Relaxed structures: C2/c VS4(11-1) on Pnma MoO3(100)

1 cell of VS4(11-1) on 5 of MoO3(100), with [1-10] along [02-1]; the film is strained by +1.8% and −4.4% in the plane and +1.6% along its normal. The learned potential PET-MAD placed the film on the substrate, for up to three pairs of terminations. DFT then relaxed up to 6 Å on each side of the interface, with the rest of the substrate held and the rest of the film rigid, and the same atoms of each slab alone.

The interface (30 Mo, 90 O, 64 S and 16 V atoms), relaxed in r2SCAN+rVV10:
200
Lattice="-7.3737 3.9015 0 -3.6869 -7.8029 0 0 0 56" pbc="T T F"
O -10.141 -3.789 6.633
O -6.455 -3.789 6.633
O -2.768 -3.789 6.633
O -6.455 0.112 6.633
O -2.768 0.112 6.633
Mo -10.141 -3.619 8.289
Mo -6.454 -3.619 8.289
Mo -2.768 -3.619 8.289
Mo -6.454 0.282 8.289
Mo -2.768 0.282 8.289
O -6.456 -5.787 8.505
O -2.769 -5.787 8.505
O -6.456 -1.886 8.505
O -2.769 -1.886 8.505
O -6.456 2.015 8.505
O -8.299 -3.917 8.83
O -4.612 -3.917 8.83
O -8.299 -0.015 8.83
O -4.612 -0.015 8.83
O -0.925 -0.015 8.83
O -10.143 -3.9 10.667
O -6.456 -3.9 10.667
O -2.77 -3.9 10.667
O -6.456 0.001 10.667
O -2.77 0.001 10.667
O -4.614 -5.923 10.967
O -8.301 -2.022 10.967
O -4.614 -2.022 10.967
O -8.3 1.88 10.967
O -4.614 1.88 10.967
Mo -8.297 -4.194 11.195
Mo -4.61 -4.194 11.195
Mo -8.297 -0.292 11.195
Mo -4.61 -0.292 11.195
Mo -0.923 -0.292 11.195
O -8.296 -4.035 12.859
O -4.609 -4.035 12.859
O -8.296 -0.134 12.859
O -4.609 -0.134 12.859
O -0.922 -0.134 12.859
O -6.452 -5.986 13.454
O -10.139 -2.085 13.454
O -6.452 -2.085 13.454
O -2.765 -2.085 13.454
O -6.452 1.817 13.454
Mo -6.452 -6.152 15.12
Mo -10.139 -2.25 15.12
Mo -6.452 -2.25 15.12
Mo -2.765 -2.25 15.12
Mo -6.452 1.651 15.12
O -10.139 -3.984 15.343
O -6.452 -3.984 15.343
O -2.765 -3.984 15.343
O -6.452 -0.082 15.343
O -2.765 -0.082 15.343
O -4.609 -5.853 15.651
O -8.296 -1.951 15.651
O -4.609 -1.951 15.651
O -0.922 -1.951 15.651
O -4.609 1.95 15.651
O -6.452 -5.852 17.471
O -2.765 -5.852 17.471
O -6.452 -1.95 17.471
O -2.765 -1.95 17.471
O -6.452 1.951 17.471
O -8.296 -3.819 17.779
O -4.609 -3.819 17.779
O -8.296 0.082 17.779
O -4.609 0.082 17.779
O -0.922 0.082 17.779
Mo -4.609 -5.553 18.002
Mo -8.296 -1.651 18.002
Mo -4.609 -1.651 18.002
Mo -0.922 -1.651 18.002
Mo -4.609 2.25 18.002
O -4.609 -5.718 19.668
O -8.296 -1.817 19.668
O -4.609 -1.817 19.668
O -0.922 -1.817 19.668
O -4.609 2.085 19.668
O -10.139 -3.767 20.262
O -6.452 -3.767 20.262
O -2.765 -3.767 20.262
O -6.452 0.134 20.262
O -2.765 0.134 20.262
Mo -10.139 -3.601 21.922
Mo -6.443 -3.599 21.924
Mo -2.763 -3.604 21.924
Mo -6.458 0.299 21.925
Mo -2.764 0.301 21.925
O -6.458 -5.772 22.148
O -6.45 -1.869 22.146
O -2.775 -5.773 22.154
O -2.755 -1.874 22.151
O -6.45 2.03 22.154
O -8.294 -3.882 22.454
O -4.601 -3.891 22.458
O -8.297 -0.007 22.466
O -4.611 -0.007 22.455
O -0.917 0.005 22.456
O -2.779 -0.022 24.246
O -10.153 -3.912 24.311
O -6.447 -3.907 24.255
O -2.778 -3.921 24.302
O -6.474 -0.028 24.269
O -4.622 1.875 24.466
O -4.629 -5.934 24.6
O -8.303 1.876 24.588
O -8.306 -2.029 24.684
O -4.616 -2.021 24.707
Mo -8.289 -4.202 24.776
Mo -4.617 -4.189 24.835
Mo -8.307 -0.275 24.837
Mo -4.622 -0.26 24.787
Mo -0.942 -0.281 24.807
O -8.189 -4.183 26.447
O -4.622 0.053 26.433
O -4.632 -4.093 26.508
O -8.298 -0.055 26.5
O -1.028 -0.148 26.48
S -9.898 -3.762 28.689
S -7.175 -2.283 28.681
S -4.13 -1.802 28.682
S -6.549 -4.117 29.241
S -1.966 0.549 29.285
S -4.914 -0.256 29.723
S -8.262 1.408 29.73
S -2.861 -5.983 29.756
V -8.313 -3.219 30.538
V -5.718 -2.32 30.543
V -2.778 -1.289 30.534
V -0.187 -0.358 30.539
S -3.801 -3.454 31.345
S -2.086 0.857 31.289
S -5.404 2.497 31.341
S -8.353 1.677 31.741
S -7.5 -1.419 31.844
S -9.904 -3.795 32.425
S -6.845 -3.257 32.402
S -4.116 -1.769 32.425
S -6.846 -6.025 34.37
S -3.75 -5.449 34.383
S -5.813 0.259 34.368
S -2.408 -0.02 34.939
S -1.627 -3.154 34.982
S -4.622 -3.944 35.411
S -6.182 1.941 35.415
S -7.918 -2.333 35.495
V -5.388 -6.013 36.247
V -7.217 -0.201 36.221
V -4.241 0.849 36.239
V -2.411 -4.964 36.253
S -1.706 -2.83 36.979
S -3.442 -7.106 37.059
S -5 -1.227 37.07
S -8.008 -2.01 37.493
S -7.211 -5.145 37.55
S -3.793 -5.428 38.118
S -5.879 0.287 38.091
S -2.783 0.858 38.118
S -5.532 -3.423 40.081
S -2.879 -1.904 40.083
S -7.156 2.574 40.096
S -2.127 -3.701 40.652
S -8.72 -2.935 40.694
S -5.901 -1.741 41.128
S -0.654 0.177 41.124
S -3.95 1.788 41.208
V -6.937 -3.883 41.934
V -3.96 -2.833 41.951
V -1.42 -1.893 41.96
V -5.817 3.058 41.965
S -8.799 -2.61 42.691
S -4.72 -4.909 42.782
S -6.848 0.916 42.772
S -4.04 2.111 43.205
S -3.244 -1.024 43.263
S -5.599 -3.395 43.804
S -2.502 -2.824 43.83
S -7.199 2.594 43.83
S -2.651 -5.57 45.701
S -6.981 -1.113 45.701
S -1.665 0.733 45.695
S -9.337 -3.488 46.296
S -4.823 1.217 46.312
S -5.68 -5.374 46.758
S -3.758 -1.866 46.773
S -7.791 0.413 46.761
V -3.759 -6.487 47.572
V -8.587 -1.66 47.581
V -5.618 -0.623 47.562
V -3.047 0.267 47.551
S -4.909 1.517 48.316
S -6.673 -2.774 48.392
S -0.868 -0.761 48.374
S -3.844 -1.571 48.78
S -2.98 -4.663 48.866
S -6.962 -1.065 49.445
S -1.706 0.758 49.427
S -9.701 -2.585 49.459

The strained slab of C2/c VS4(11-1) alone (64 S and 16 V atoms), relaxed in r2SCAN+rVV10:
80
Lattice="-7.3737 3.9015 0 -3.6869 -7.8029 0 0 0 34.56" pbc="T T F"
S -9.772 -3.908 6.896
S -7.054 -2.381 6.894
S -3.991 -1.842 6.909
S -6.4 -4.211 7.462
S -1.843 0.482 7.54
S -10.087 -2.208 7.952
S -4.805 -0.323 7.972
S -8.145 1.303 8.021
V -8.158 -3.317 8.764
V -5.618 -2.404 8.772
V -2.633 -1.353 8.787
V -7.449 3.439 8.779
S -1.939 0.788 9.542
S -3.688 -3.521 9.582
S -5.272 2.408 9.591
S -8.237 1.595 10.026
S -7.392 -1.506 10.063
S -9.774 -3.871 10.648
S -6.724 -3.329 10.645
S -4.012 -1.836 10.655
S -5.819 0.204 12.548
S -6.853 -6.08 12.55
S -3.756 -5.504 12.563
S -2.415 -0.075 13.12
S -1.634 -3.209 13.162
S -4.628 -3.999 13.592
S -6.188 1.886 13.596
S -7.924 -2.388 13.676
V -5.394 -6.069 14.428
V -2.417 -5.019 14.433
V -7.224 -0.256 14.402
V -4.247 0.793 14.419
S -3.448 -7.162 15.24
S -1.712 -2.885 15.159
S -5.007 -1.282 15.25
S -7.218 -5.2 15.731
S -8.014 -2.065 15.673
S -3.8 -5.484 16.298
S -5.886 0.232 16.272
S -2.789 0.803 16.298
S -5.539 -3.478 18.261
S -2.885 -1.959 18.263
S -7.163 2.519 18.276
S -2.134 -3.757 18.832
S -8.727 -2.99 18.875
S -5.908 -1.796 19.308
S -0.661 0.122 19.305
S -3.957 1.733 19.388
V -6.944 -3.938 20.115
V -3.967 -2.889 20.132
V -1.427 -1.948 20.141
V -5.824 3.003 20.146
S -8.806 -2.666 20.872
S -4.726 -4.964 20.963
S -6.854 0.861 20.953
S -3.251 -1.079 21.444
S -4.047 2.056 21.386
S -5.605 -3.45 21.984
S -2.509 -2.879 22.011
S -7.206 2.539 22.011
S -2.658 -5.625 23.882
S -6.988 -1.168 23.882
S -1.671 0.677 23.876
S -9.344 -3.543 24.477
S -4.829 1.162 24.493
S -5.687 -5.429 24.939
S -7.797 0.358 24.941
S -3.764 -1.921 24.954
V -5.625 -0.678 25.742
V -3.053 0.212 25.731
V -3.765 -6.542 25.753
V -8.594 -1.715 25.762
S -4.915 1.462 26.497
S -6.679 -2.829 26.572
S -0.875 -0.816 26.555
S -2.986 -4.718 27.047
S -3.85 -1.626 26.961
S -9.707 -2.64 27.64
S -6.969 -1.12 27.626
S -1.713 0.703 27.608
